Relaxed structures from a DFT study of the etch step (*N)2(*NH)SiF + HF(g) → (*N)(*NH)SiF2 + *NH (HF breaking the Si-N back bond (to *N), with a neighbouring group of the surface as the proton's relay) on β-Si3N4(0001) with 6.0 NH2 and 6.0 NH per nm²

They can include metastable forms and reference structures, such as a clean host or a free molecule. Learned potentials proposed many of the starting structures, and made any amorphous part.

A slab (F2H44N68Si45), relaxed in r2SCAN+rVV10 with the first 60 atoms held:
159
Lattice="13.1581 0 0 -6.5791 11.3953 0 0 0 25" pbc="T T F"
H 10.907 0.976 6
H 6.859 1.361 6
H 1.971 1.461 6
H 4.328 4.775 6
H 0.28 5.159 6
H 8.55 5.26 6
H -2.251 8.573 6
H 6.859 8.958 6
H 1.971 9.058 6
H 4.546 1.866 6.36
H -0.657 2.727 6.36
H 9.269 3.005 6.359
H -2.033 5.664 6.36
H 5.922 6.525 6.36
H 2.689 6.803 6.359
H 4.546 9.463 6.36
H -0.657 10.323 6.36
H -3.89 10.602 6.359
N 8.772 0 7.197
Si 10.487 0.212 7.197
Si 7.731 1.379 7.197
Si 1.52 2.207 7.197
N -0.203 2.392 7.197
N 4.609 2.426 7.197
N 8.752 2.779 7.197
N 2.193 3.798 7.197
Si 3.908 4.011 7.197
Si 1.152 5.177 7.197
Si 8.099 6.006 7.197
N -1.97 6.225 7.197
N 6.376 6.191 7.197
N 2.173 6.577 7.197
N -4.386 7.597 7.197
Si -2.672 7.809 7.197
Si 7.731 8.975 7.197
Si 1.52 9.804 7.197
N -0.203 9.989 7.197
N 4.609 10.023 7.197
N -4.406 10.375 7.197
N 4.386 0 8.649
N 10.985 1.02 8.649
N 1.97 1.372 8.649
N 6.783 1.406 8.649
Si 5.059 1.591 8.649
Si -1.152 2.42 8.649
Si 9.251 3.586 8.649
N -2.193 3.799 8.649
N 4.406 4.818 8.649
N 0.203 5.205 8.649
N 8.549 5.171 8.649
Si -1.52 5.389 8.649
Si 5.427 6.218 8.649
Si 2.672 7.384 8.649
N 4.386 7.597 8.649
N -2.173 8.617 8.649
N 1.97 8.969 8.649
N 6.782 9.003 8.649
Si 5.059 9.188 8.649
Si -1.152 10.017 8.649
Si -3.908 11.183 8.649
N 8.773 0.003 10.135
Si 10.495 0.199 10.104
Si 7.74 1.392 10.097
Si 1.51 2.216 10.089
N -0.217 2.389 10.097
N 4.619 2.417 10.095
N 8.762 2.793 10.096
N 2.195 3.805 10.123
Si 3.916 4.002 10.103
Si 1.16 5.194 10.101
Si 8.084 6.006 10.1
N -1.961 6.212 10.094
N 6.358 6.185 10.096
N 2.181 6.596 10.098
N 8.77 7.594 10.116
Si -2.669 7.798 10.105
Si 7.736 8.981 10.101
Si 1.507 9.805 10.103
N -0.217 9.99 10.096
N 4.617 10.009 10.096
N -4.402 10.387 10.099
N 1.974 1.393 11.538
N 4.384 0 11.628
N 10.99 1.001 11.562
N 6.792 1.423 11.556
Si 5.066 1.581 11.552
Si -1.161 2.405 11.56
Si 9.254 3.611 11.553
N 4.414 4.794 11.563
N 0.22 5.216 11.555
N 8.533 5.176 11.553
Si -1.5 5.392 11.557
Si 5.42 6.203 11.562
Si 2.668 7.406 11.56
N -2.187 8.605 11.556
N 1.962 8.984 11.56
N 6.794 9.002 11.552
Si 5.079 9.18 11.557
Si -1.173 9.998 11.552
Si -3.911 11.198 11.555
N -2.185 3.799 11.652
N 4.387 7.593 11.652
N 4.557 2.439 12.945
N 8.765 2.727 12.936
N 6.425 6.207 12.946
N -2.001 6.259 12.934
N 2.171 6.532 12.943
N -0.156 10.02 12.92
N 4.564 10.046 12.939
N -4.44 10.354 12.938
Si 10.483 0.221 13.027
Si 7.747 1.363 12.985
Si 1.536 2.238 12.965
N -0.152 2.406 12.951
Si 3.901 4.021 13.027
Si 1.141 5.171 13.022
Si 8.127 6.021 13.016
Si -2.68 7.825 13.043
Si 7.722 8.973 13.022
Si 1.527 9.803 13.028
N -4.39 7.613 13.14
N 8.769 0.001 13.198
N 2.194 3.803 13.169
H 9.529 2.674 13.611
H -0.476 3.107 13.619
H -2.4 5.631 13.63
H 2.924 6.488 13.628
H 6.095 6.896 13.622
H 4.177 9.412 13.636
H 4.263 1.804 13.683
H -0.651 10.361 13.738
H -4.072 10.735 13.8
F 2.004 1.405 14.256
N 10.916 1.125 14.435
N 4.337 4.91 14.437
N 0.148 5.071 14.427
N 8.714 5.212 14.419
N 6.739 8.891 14.438
N 2.069 8.978 14.442
N 6.772 1.491 14.474
H 6.308 2.397 14.495
N -2.149 8.47 14.539
H 11.897 1.328 14.567
H 8.431 4.266 14.613
H 5.305 5.169 14.561
H -0.529 5.799 14.602
H 1.773 8.022 14.571
H -1.143 8.49 14.645
H 6.108 9.661 14.61
H 5.683 0.637 14.786
H -2.503 9.361 14.862
F 4.844 0.059 15.014
H 10.502 0.777 15.289
H 7.403 1.442 15.27
H 3.911 4.596 15.297
H 0.625 4.79 15.272
H 8.802 5.775 15.253
H 7.254 8.65 15.275
H 2.001 9.507 15.3

A slab (F2H44N68Si45), relaxed in r2SCAN+rVV10 with the first 60 atoms held:
159
Lattice="13.1581 0 0 -6.5791 11.3953 0 0 0 25" pbc="T T F"
H 10.907 0.976 6
H 6.859 1.361 6
H 1.971 1.461 6
H 4.328 4.775 6
H 0.28 5.159 6
H 8.55 5.26 6
H -2.251 8.573 6
H 6.859 8.958 6
H 1.971 9.058 6
H 4.546 1.866 6.36
H -0.657 2.727 6.36
H 9.269 3.005 6.359
H -2.033 5.664 6.36
H 5.922 6.525 6.36
H 2.689 6.803 6.359
H 4.546 9.463 6.36
H -0.657 10.323 6.36
H -3.89 10.602 6.359
N 8.772 0 7.197
Si 10.487 0.212 7.197
Si 7.731 1.379 7.197
Si 1.52 2.207 7.197
N -0.203 2.392 7.197
N 4.609 2.426 7.197
N 8.752 2.779 7.197
N 2.193 3.798 7.197
Si 3.908 4.011 7.197
Si 1.152 5.177 7.197
Si 8.099 6.006 7.197
N -1.97 6.225 7.197
N 6.376 6.191 7.197
N 2.173 6.577 7.197
N -4.386 7.597 7.197
Si -2.672 7.809 7.197
Si 7.731 8.975 7.197
Si 1.52 9.804 7.197
N -0.203 9.989 7.197
N 4.609 10.023 7.197
N -4.406 10.375 7.197
N 4.386 0 8.649
N 10.985 1.02 8.649
N 1.97 1.372 8.649
N 6.783 1.406 8.649
Si 5.059 1.591 8.649
Si -1.152 2.42 8.649
Si 9.251 3.586 8.649
N -2.193 3.799 8.649
N 4.406 4.818 8.649
N 0.203 5.205 8.649
N 8.549 5.171 8.649
Si -1.52 5.389 8.649
Si 5.427 6.218 8.649
Si 2.672 7.384 8.649
N 4.386 7.597 8.649
N -2.173 8.617 8.649
N 1.97 8.969 8.649
N 6.782 9.003 8.649
Si 5.059 9.188 8.649
Si -1.152 10.017 8.649
Si -3.908 11.183 8.649
N 8.77 0 10.126
Si 10.492 0.2 10.105
Si 7.738 1.39 10.101
Si 1.509 2.215 10.091
N -0.218 2.393 10.102
N 4.616 2.414 10.096
N 8.76 2.793 10.095
N 2.192 3.806 10.127
Si 3.915 4.001 10.102
Si 1.158 5.193 10.099
Si 8.086 6.005 10.102
N -1.96 6.209 10.097
N 6.361 6.184 10.094
N 2.18 6.592 10.094
N -4.384 7.595 10.125
Si -2.665 7.797 10.103
Si 7.74 8.983 10.101
Si 1.504 9.806 10.101
N -0.221 9.988 10.096
N 4.619 10.011 10.093
N -4.4 10.39 10.096
N 1.98 1.398 11.538
Si 2.68 7.41 11.547
N 10.98 0.999 11.561
N 6.793 1.419 11.554
Si 5.074 1.582 11.553
Si -1.166 2.395 11.566
Si 9.245 3.601 11.558
N 4.411 4.798 11.561
N 0.213 5.221 11.563
N 8.535 5.176 11.557
Si -1.513 5.383 11.56
Si 5.42 6.205 11.557
N 4.394 7.597 11.638
N -2.169 8.596 11.558
N 1.952 8.972 11.553
N 6.799 9.001 11.55
Si 5.084 9.185 11.551
Si -1.166 10.002 11.559
Si -3.916 11.2 11.557
N -2.19 3.793 11.657
N -2.195 11.393 11.652
N -0.148 2.378 12.946
N 4.556 2.451 12.936
N 8.748 2.727 12.939
N -2.019 6.249 12.946
N 6.418 6.212 12.944
N 2.206 6.525 12.929
N -0.156 10.005 12.938
N 4.574 10.049 12.928
N -4.444 10.346 12.929
Si 10.478 0.216 13.034
Si 7.724 1.36 13.016
Si 1.536 2.225 12.977
Si 3.9 4.025 13.025
Si 1.17 5.176 12.995
Si 8.115 6.01 13.023
Si -2.688 7.833 13.027
Si 7.718 8.969 13.024
Si 1.54 9.804 13.018
N 2.188 3.802 13.177
N 8.768 7.601 13.178
N 2.188 11.392 13.17
H 9.507 2.686 13.619
H -2.47 5.62 13.614
H 2.97 6.473 13.601
H 6.085 6.9 13.619
H 4.211 9.418 13.64
H -0.51 10.659 13.634
H 4.29 1.821 13.684
H -3.829 10.476 13.725
H -0.584 2.791 13.767
F 2.036 1.406 14.26
N 6.729 1.301 14.432
N 4.326 4.914 14.442
N 8.691 5.185 14.421
H -0.487 6.057 14.352
N -2.233 8.709 14.439
N 6.721 8.884 14.433
N 2.107 8.978 14.424
N 10.868 1.069 14.461
N 0.212 5.323 14.478
H 6.148 2.105 14.623
H 8.412 4.228 14.577
H 5.301 5.143 14.574
H 1.814 8.026 14.575
H -1.256 8.906 14.593
H 6.114 9.673 14.607
H 11.784 1.351 14.765
H -0.482 4.215 15.108
H 10.228 1.007 15.235
H 0.838 5.598 15.23
H 7.222 1.015 15.267
H 3.905 4.568 15.293
H 8.707 5.719 15.277
H -2.7 8.431 15.29
H 7.232 8.641 15.271
H 2.105 9.517 15.278
F -0.953 3.427 15.563

A slab (F2H44N68Si45), relaxed in r2SCAN+rVV10 with the first 60 atoms held:
159
Lattice="13.1581 0 0 -6.5791 11.3953 0 0 0 25" pbc="T T F"
H 10.907 0.976 6
H 6.859 1.361 6
H 1.971 1.461 6
H 4.328 4.775 6
H 0.28 5.159 6
H 8.55 5.26 6
H -2.251 8.573 6
H 6.859 8.958 6
H 1.971 9.058 6
H 4.546 1.866 6.36
H -0.657 2.727 6.36
H 9.269 3.005 6.359
H -2.033 5.664 6.36
H 5.922 6.525 6.36
H 2.689 6.803 6.359
H 4.546 9.463 6.36
H -0.657 10.323 6.36
H -3.89 10.602 6.359
N 8.772 0 7.197
Si 10.487 0.212 7.197
Si 7.731 1.379 7.197
Si 1.52 2.207 7.197
N -0.203 2.392 7.197
N 4.609 2.426 7.197
N 8.752 2.779 7.197
N 2.193 3.798 7.197
Si 3.908 4.011 7.197
Si 1.152 5.177 7.197
Si 8.099 6.006 7.197
N -1.97 6.225 7.197
N 6.376 6.191 7.197
N 2.173 6.577 7.197
N -4.386 7.597 7.197
Si -2.672 7.809 7.197
Si 7.731 8.975 7.197
Si 1.52 9.804 7.197
N -0.203 9.989 7.197
N 4.609 10.023 7.197
N -4.406 10.375 7.197
N 4.386 0 8.649
N 10.985 1.02 8.649
N 1.97 1.372 8.649
N 6.783 1.406 8.649
Si 5.059 1.591 8.649
Si -1.152 2.42 8.649
Si 9.251 3.586 8.649
N -2.193 3.799 8.649
N 4.406 4.818 8.649
N 0.203 5.205 8.649
N 8.549 5.171 8.649
Si -1.52 5.389 8.649
Si 5.427 6.218 8.649
Si 2.672 7.384 8.649
N 4.386 7.597 8.649
N -2.173 8.617 8.649
N 1.97 8.969 8.649
N 6.782 9.003 8.649
Si 5.059 9.188 8.649
Si -1.152 10.017 8.649
Si -3.908 11.183 8.649
N 8.772 0.003 10.128
Si 10.493 0.201 10.102
Si 7.739 1.391 10.101
Si 1.507 2.214 10.09
N -0.219 2.392 10.098
N 4.618 2.415 10.097
N 8.759 2.794 10.096
N 2.195 3.803 10.125
Si 3.915 4.001 10.1
Si 1.157 5.19 10.102
Si 8.085 6.004 10.103
N -1.962 6.209 10.094
N 6.359 6.186 10.096
N 2.182 6.59 10.097
N 8.772 7.593 10.127
Si -2.666 7.795 10.102
Si 7.738 8.983 10.101
Si 1.506 9.807 10.104
N -0.22 9.988 10.095
N 4.619 10.012 10.093
N -4.401 10.388 10.094
N 1.968 1.387 11.537
Si 5.075 1.574 11.549
N 10.991 1.002 11.558
N 6.793 1.418 11.555
Si -1.163 2.405 11.564
Si 9.245 3.601 11.561
N 4.416 4.8 11.565
N 0.214 5.203 11.554
N 8.523 5.173 11.561
Si -1.506 5.386 11.558
Si 5.417 6.216 11.557
Si 2.667 7.408 11.554
N 4.387 7.601 11.644
N -2.177 8.599 11.554
N 1.958 8.981 11.556
N 6.796 9.005 11.552
Si 5.079 9.188 11.553
Si -1.166 9.997 11.557
Si -3.916 11.195 11.555
N -2.196 11.39 11.648
N -2.192 3.796 11.658
N 4.544 2.436 12.933
N 8.747 2.722 12.94
N -2.022 6.256 12.932
N 2.162 6.527 12.919
N -0.158 9.997 12.935
N 4.571 10.053 12.935
N -4.441 10.346 12.932
Si 10.476 0.224 13.022
Si 7.725 1.354 13.017
Si 1.533 2.228 12.969
N -0.153 2.401 12.957
Si 3.88 4.007 13
Si 1.133 5.174 13.026
Si 8.116 6.013 13.024
N 6.41 6.229 12.955
Si -2.687 7.832 13.025
Si 7.719 8.972 13.023
Si 1.535 9.797 13.031
N 2.187 3.801 13.162
N 8.765 7.604 13.177
N 2.193 11.39 13.175
H 9.504 2.674 13.621
H -0.477 3.089 13.638
H -2.419 5.626 13.628
H 6.114 6.974 13.592
H 4.176 9.415 13.625
H -0.525 10.624 13.648
H 4.243 1.794 13.657
H -3.809 10.456 13.718
H 2.697 6.729 13.755
F 2.031 1.407 14.256
H 5.381 5.163 14.344
N 10.905 1.127 14.43
N 6.726 1.289 14.429
N 0.15 5.091 14.437
N 8.673 5.179 14.426
N -2.24 8.712 14.44
N 6.714 8.875 14.425
N 4.446 4.776 14.492
N 2.096 9.011 14.451
H 11.882 1.315 14.597
H 6.129 2.081 14.612
H 8.383 4.222 14.56
H -0.518 5.841 14.551
H -1.256 8.856 14.614
H 6.08 9.643 14.589
H 1.816 8.092 14.754
H 4.514 4.06 15.211
H 3.573 5.71 15.214
H 2.277 9.607 15.244
H 10.436 0.84 15.277
H 7.212 1.003 15.268
H 0.708 4.99 15.277
H 8.632 5.707 15.286
H -2.721 8.425 15.28
H 7.212 8.633 15.271
F 2.921 6.306 15.729

A slab (F2H44N68Si45), relaxed in r2SCAN+rVV10 with the first 60 atoms held:
159
Lattice="13.1581 0 0 -6.5791 11.3953 0 0 0 25" pbc="T T F"
H 10.907 0.976 6
H 6.859 1.361 6
H 1.971 1.461 6
H 4.328 4.775 6
H 0.28 5.159 6
H 8.55 5.26 6
H -2.251 8.573 6
H 6.859 8.958 6
H 1.971 9.058 6
H 4.546 1.866 6.36
H -0.657 2.727 6.36
H 9.269 3.005 6.359
H -2.033 5.664 6.36
H 5.922 6.525 6.36
H 2.689 6.803 6.359
H 4.546 9.463 6.36
H -0.657 10.323 6.36
H -3.89 10.602 6.359
N 8.772 0 7.197
Si 10.487 0.212 7.197
Si 7.731 1.379 7.197
Si 1.52 2.207 7.197
N -0.203 2.392 7.197
N 4.609 2.426 7.197
N 8.752 2.779 7.197
N 2.193 3.798 7.197
Si 3.908 4.011 7.197
Si 1.152 5.177 7.197
Si 8.099 6.006 7.197
N -1.97 6.225 7.197
N 6.376 6.191 7.197
N 2.173 6.577 7.197
N -4.386 7.597 7.197
Si -2.672 7.809 7.197
Si 7.731 8.975 7.197
Si 1.52 9.804 7.197
N -0.203 9.989 7.197
N 4.609 10.023 7.197
N -4.406 10.375 7.197
N 4.386 0 8.649
N 10.985 1.02 8.649
N 1.97 1.372 8.649
N 6.783 1.406 8.649
Si 5.059 1.591 8.649
Si -1.152 2.42 8.649
Si 9.251 3.586 8.649
N -2.193 3.799 8.649
N 4.406 4.818 8.649
N 0.203 5.205 8.649
N 8.549 5.171 8.649
Si -1.52 5.389 8.649
Si 5.427 6.218 8.649
Si 2.672 7.384 8.649
N 4.386 7.597 8.649
N -2.173 8.617 8.649
N 1.97 8.969 8.649
N 6.782 9.003 8.649
Si 5.059 9.188 8.649
Si -1.152 10.017 8.649
Si -3.908 11.183 8.649
N 8.775 0.009 10.133
Si 10.498 0.206 10.11
Si 7.738 1.396 10.101
Si 1.511 2.217 10.085
N -0.213 2.388 10.11
N 4.63 2.422 10.093
N 8.765 2.791 10.095
Si 3.913 4.003 10.108
Si 1.156 5.197 10.116
Si 8.081 5.995 10.106
N -1.96 6.207 10.094
N 6.353 6.166 10.101
N 2.181 6.595 10.09
N 8.771 7.583 10.128
Si -2.667 7.791 10.1
Si 7.739 8.972 10.099
Si 1.508 9.813 10.098
N -0.217 9.989 10.095
N 4.622 10.016 10.094
N -4.399 10.369 10.086
N 2.192 3.804 10.151
N 2.034 1.36 11.458
Si 5.076 1.581 11.547
Si 2.687 7.421 11.531
N 1.966 8.988 11.547
Si 5.089 9.183 11.549
Si -3.902 11.165 11.543
N 10.999 1 11.579
N 6.794 1.432 11.56
Si -1.133 2.398 11.581
Si 9.26 3.597 11.555
N -2.177 3.788 11.649
N 4.37 4.8 11.583
N 0.22 5.243 11.58
N 8.533 5.164 11.558
Si -1.505 5.384 11.559
Si 5.406 6.194 11.565
N 4.401 7.601 11.629
N -2.174 8.596 11.552
N 6.799 8.999 11.55
Si -1.16 9.994 11.558
N -2.181 11.386 11.659
H 2.622 1.977 12.01
N 4.461 2.449 12.9
N 8.762 2.716 12.936
N -2.058 6.248 12.92
N 6.417 6.199 12.941
N 2.212 6.561 12.905
N -0.153 9.991 12.936
N 4.572 10.039 12.938
N -4.428 10.317 12.919
Si 10.471 0.203 13.03
Si 7.723 1.359 13.019
Si 8.113 6 13.019
Si -2.701 7.832 13.02
Si 7.716 8.959 13.023
Si 1.539 9.792 13.022
N -0.258 2.39 13.077
Si 3.842 4.043 13.06
Si 1.115 5.286 13.076
N 8.758 7.591 13.184
N 2.184 11.389 13.182
N 2.119 3.876 13.343
H 4.19 1.809 13.637
H 9.487 2.723 13.648
H -2.472 5.618 13.605
H 2.914 6.591 13.639
H 6.078 6.872 13.628
H 4.183 9.398 13.628
H -0.521 10.625 13.642
H -3.816 10.455 13.714
H -0.999 2.564 13.758
Si 1.197 2.575 13.907
F 2.144 1.337 14.242
N 6.704 1.324 14.413
N 8.672 5.167 14.43
N -2.234 8.697 14.438
N 6.718 8.876 14.433
N 2.092 8.969 14.437
N 10.884 1.035 14.505
N 4.362 4.887 14.458
N 0.221 5.508 14.513
H -0.617 6.064 14.457
H 6.091 2.111 14.573
H 8.323 4.232 14.586
H 5.337 5.099 14.597
H 1.721 8.048 14.629
H -1.248 8.84 14.598
H 6.081 9.642 14.592
H 11.827 0.953 14.858
H 0.166 4.793 15.219
H 10.232 0.829 15.25
H 7.153 1.04 15.272
H 3.857 4.724 15.314
H 8.631 5.717 15.277
H -2.701 8.399 15.282
H 7.23 8.654 15.276
H 2.086 9.539 15.272
F 0.673 2.835 15.416

A slab (F2H44N68Si45), relaxed in r2SCAN+rVV10 with the first 60 atoms held:
159
Lattice="13.1581 0 0 -6.5791 11.3953 0 0 0 25" pbc="T T F"
H 10.907 0.976 6
H 6.859 1.361 6
H 1.971 1.461 6
H 4.328 4.775 6
H 0.28 5.159 6
H 8.55 5.26 6
H -2.251 8.573 6
H 6.859 8.958 6
H 1.971 9.058 6
H 4.546 1.866 6.36
H -0.657 2.727 6.36
H 9.269 3.005 6.359
H -2.033 5.664 6.36
H 5.922 6.525 6.36
H 2.689 6.803 6.359
H 4.546 9.463 6.36
H -0.657 10.323 6.36
H -3.89 10.602 6.359
N 8.772 0 7.197
Si 10.487 0.212 7.197
Si 7.731 1.379 7.197
Si 1.52 2.207 7.197
N -0.203 2.392 7.197
N 4.609 2.426 7.197
N 8.752 2.779 7.197
N 2.193 3.798 7.197
Si 3.908 4.011 7.197
Si 1.152 5.177 7.197
Si 8.099 6.006 7.197
N -1.97 6.225 7.197
N 6.376 6.191 7.197
N 2.173 6.577 7.197
N -4.386 7.597 7.197
Si -2.672 7.809 7.197
Si 7.731 8.975 7.197
Si 1.52 9.804 7.197
N -0.203 9.989 7.197
N 4.609 10.023 7.197
N -4.406 10.375 7.197
N 4.386 0 8.649
N 10.985 1.02 8.649
N 1.97 1.372 8.649
N 6.783 1.406 8.649
Si 5.059 1.591 8.649
Si -1.152 2.42 8.649
Si 9.251 3.586 8.649
N -2.193 3.799 8.649
N 4.406 4.818 8.649
N 0.203 5.205 8.649
N 8.549 5.171 8.649
Si -1.52 5.389 8.649
Si 5.427 6.218 8.649
Si 2.672 7.384 8.649
N 4.386 7.597 8.649
N -2.173 8.617 8.649
N 1.97 8.969 8.649
N 6.782 9.003 8.649
Si 5.059 9.188 8.649
Si -1.152 10.017 8.649
Si -3.908 11.183 8.649
N 8.771 0.013 10.133
Si 10.493 0.21 10.109
Si 7.733 1.4 10.105
Si 1.507 2.214 10.095
N -0.22 2.409 10.113
N 4.597 2.411 10.093
N 8.764 2.794 10.098
N 2.188 3.8 10.148
Si 3.905 4.004 10.108
Si 1.154 5.195 10.118
Si 8.078 5.992 10.105
N -1.96 6.211 10.093
N 6.352 6.168 10.1
N 2.18 6.594 10.091
N 8.77 7.575 10.129
Si -2.67 7.795 10.099
Si 7.745 8.965 10.093
Si 1.508 9.816 10.097
N -0.216 9.992 10.093
N 4.62 10.021 10.093
N -4.355 10.328 10.072
N 1.881 1.274 11.482
Si 2.686 7.426 11.53
N 1.965 8.994 11.545
N 6.801 9.01 11.544
Si 5.088 9.186 11.545
Si -3.883 11.149 11.531
N 4.395 0.004 11.643
N 10.994 1.01 11.576
N 6.783 1.445 11.559
Si 5.058 1.6 11.559
Si -1.153 2.421 11.573
Si 9.251 3.603 11.558
N 4.372 4.8 11.575
N 0.218 5.247 11.583
N 8.527 5.167 11.56
Si -1.505 5.397 11.561
Si 5.404 6.195 11.562
N 4.4 7.604 11.626
N -2.178 8.606 11.551
Si -1.161 10.002 11.552
N -2.187 3.803 11.658
H 0.998 1.019 11.922
N 4.476 2.454 12.922
N 8.756 2.719 12.938
N 6.416 6.206 12.936
N -2.059 6.26 12.921
N 2.208 6.579 12.91
N -0.158 10.003 12.931
N 4.574 10.047 12.933
N -4.441 10.329 12.915
Si 10.462 0.206 13.024
Si 7.712 1.365 13.019
N -0.229 2.344 13.044
Si 3.837 4.036 13.049
Si 8.11 6.008 13.019
Si -2.701 7.842 13.02
Si 7.713 8.962 13.02
Si 1.534 9.799 13.019
Si 1.115 5.302 13.081
N 8.758 0.002 13.174
N 8.757 7.599 13.182
N 2.12 3.9 13.336
H 4.065 1.799 13.578
H -2.464 5.628 13.61
H 2.926 6.582 13.63
H 6.065 6.862 13.632
H 4.183 9.407 13.624
H -0.52 10.643 13.636
H 9.468 2.756 13.66
H -3.842 10.485 13.717
H -0.968 2.368 13.753
Si 1.231 2.581 13.875
F 2.165 1.346 14.257
N 6.698 1.314 14.412
N 4.347 4.916 14.437
N 8.664 5.174 14.432
N -2.238 8.711 14.436
N 6.718 8.883 14.431
N 2.089 8.984 14.436
N 10.904 1.026 14.5
H 6.013 2.047 14.532
N 0.222 5.521 14.518
H -0.607 6.092 14.463
H 8.292 4.25 14.596
H 5.328 5.082 14.594
H 1.739 8.054 14.624
H -1.254 8.863 14.598
H 6.074 9.642 14.594
H 11.816 0.843 14.896
H 10.208 0.92 15.225
H 0.133 4.782 15.196
H 7.139 1.065 15.285
H 3.84 4.73 15.29
H 8.63 5.731 15.276
H -2.708 8.421 15.282
H 7.225 8.652 15.274
H 2.07 9.551 15.272
F 0.669 2.838 15.375

A slab (F2H44N68Si45), relaxed in r2SCAN+rVV10 with the first 60 atoms held:
159
Lattice="13.1581 0 0 -6.5791 11.3953 0 0 0 25" pbc="T T F"
H 10.907 0.976 6
H 6.859 1.361 6
H 1.971 1.461 6
H 4.328 4.775 6
H 0.28 5.159 6
H 8.55 5.26 6
H -2.251 8.573 6
H 6.859 8.958 6
H 1.971 9.058 6
H 4.546 1.866 6.36
H -0.657 2.727 6.36
H 9.269 3.005 6.359
H -2.033 5.664 6.36
H 5.922 6.525 6.36
H 2.689 6.803 6.359
H 4.546 9.463 6.36
H -0.657 10.323 6.36
H -3.89 10.602 6.359
N 8.772 0 7.197
Si 10.487 0.212 7.197
Si 7.731 1.379 7.197
Si 1.52 2.207 7.197
N -0.203 2.392 7.197
N 4.609 2.426 7.197
N 8.752 2.779 7.197
N 2.193 3.798 7.197
Si 3.908 4.011 7.197
Si 1.152 5.177 7.197
Si 8.099 6.006 7.197
N -1.97 6.225 7.197
N 6.376 6.191 7.197
N 2.173 6.577 7.197
N -4.386 7.597 7.197
Si -2.672 7.809 7.197
Si 7.731 8.975 7.197
Si 1.52 9.804 7.197
N -0.203 9.989 7.197
N 4.609 10.023 7.197
N -4.406 10.375 7.197
N 4.386 0 8.649
N 10.985 1.02 8.649
N 1.97 1.372 8.649
N 6.783 1.406 8.649
Si 5.059 1.591 8.649
Si -1.152 2.42 8.649
Si 9.251 3.586 8.649
N -2.193 3.799 8.649
N 4.406 4.818 8.649
N 0.203 5.205 8.649
N 8.549 5.171 8.649
Si -1.52 5.389 8.649
Si 5.427 6.218 8.649
Si 2.672 7.384 8.649
N 4.386 7.597 8.649
N -2.173 8.617 8.649
N 1.97 8.969 8.649
N 6.782 9.003 8.649
Si 5.059 9.188 8.649
Si -1.152 10.017 8.649
Si -3.908 11.183 8.649
N 8.771 0.013 10.132
Si 10.493 0.21 10.108
Si 7.734 1.4 10.104
Si 1.509 2.216 10.095
N -0.219 2.407 10.113
N 4.598 2.412 10.093
N 8.765 2.794 10.099
N 2.189 3.801 10.146
Si 3.906 4.005 10.107
Si 1.155 5.195 10.117
Si 8.079 5.993 10.104
N -1.959 6.213 10.092
N 6.352 6.168 10.1
N 2.18 6.595 10.091
N 8.77 7.575 10.122
Si -2.67 7.797 10.101
Si 7.744 8.961 10.091
Si 1.507 9.816 10.096
N -0.218 9.991 10.093
N 4.619 10.02 10.093
N -4.356 10.328 10.076
N 1.883 1.279 11.487
Si 2.684 7.426 11.531
N 1.965 8.995 11.545
N 6.797 8.996 11.539
Si 5.087 9.184 11.544
Si -3.879 11.153 11.529
N 4.398 0.008 11.644
N 10.994 1.011 11.574
N 6.785 1.446 11.558
Si 5.062 1.604 11.558
Si -1.154 2.422 11.572
Si 9.251 3.607 11.56
N 4.37 4.803 11.574
N 0.219 5.241 11.581
N 8.53 5.17 11.558
Si -1.503 5.398 11.558
Si 5.406 6.195 11.563
N 4.399 7.603 11.63
N -2.187 8.611 11.553
Si -1.164 10 11.553
N -2.186 3.804 11.657
H 0.99 1.005 11.897
N 4.481 2.461 12.921
N 8.751 2.727 12.939
N 6.419 6.197 12.937
N -2.041 6.27 12.913
N 2.202 6.583 12.911
N -0.157 10.012 12.932
N 4.58 10.05 12.933
N -4.46 10.34 12.913
Si 10.465 0.208 13.024
Si 7.715 1.369 13.018
N -0.23 2.34 13.044
Si 3.836 4.041 13.048
Si 8.116 6.011 13.019
Si -2.701 7.837 13.033
Si 7.706 8.959 13.016
Si 1.536 9.802 13.018
Si 1.109 5.304 13.082
N 8.76 0.005 13.173
N 8.754 7.607 13.159
N 2.118 3.902 13.334
H 4.087 1.807 13.587
H -2.39 5.644 13.636
H 2.916 6.589 13.634
H 6.061 6.839 13.641
H 4.19 9.411 13.626
H -0.5 10.678 13.622
H 9.45 2.784 13.673
H -0.969 2.372 13.753
H -4.149 10.764 13.774
Si 1.228 2.585 13.869
F 2.172 1.351 14.263
N 6.697 1.312 14.412
N 4.343 4.917 14.44
N 8.678 5.198 14.435
N 6.734 8.896 14.437
N 2.092 8.988 14.436
N 10.903 1.028 14.501
H 6.029 2.06 14.535
N 0.223 5.508 14.522
H -0.567 6.133 14.539
N -2.186 8.518 14.522
H 5.324 5.075 14.605
H 1.736 8.062 14.627
H -1.235 8.856 14.56
H 6.076 9.636 14.623
H 8.29 4.295 14.662
H 11.815 0.848 14.9
H -2.802 9.161 14.994
H 10.205 0.925 15.225
H 0.169 4.79 15.224
H 7.151 1.073 15.282
H 3.826 4.741 15.289
H 8.776 5.782 15.254
H 7.211 8.593 15.274
H 2.068 9.559 15.27
F 0.672 2.831 15.373
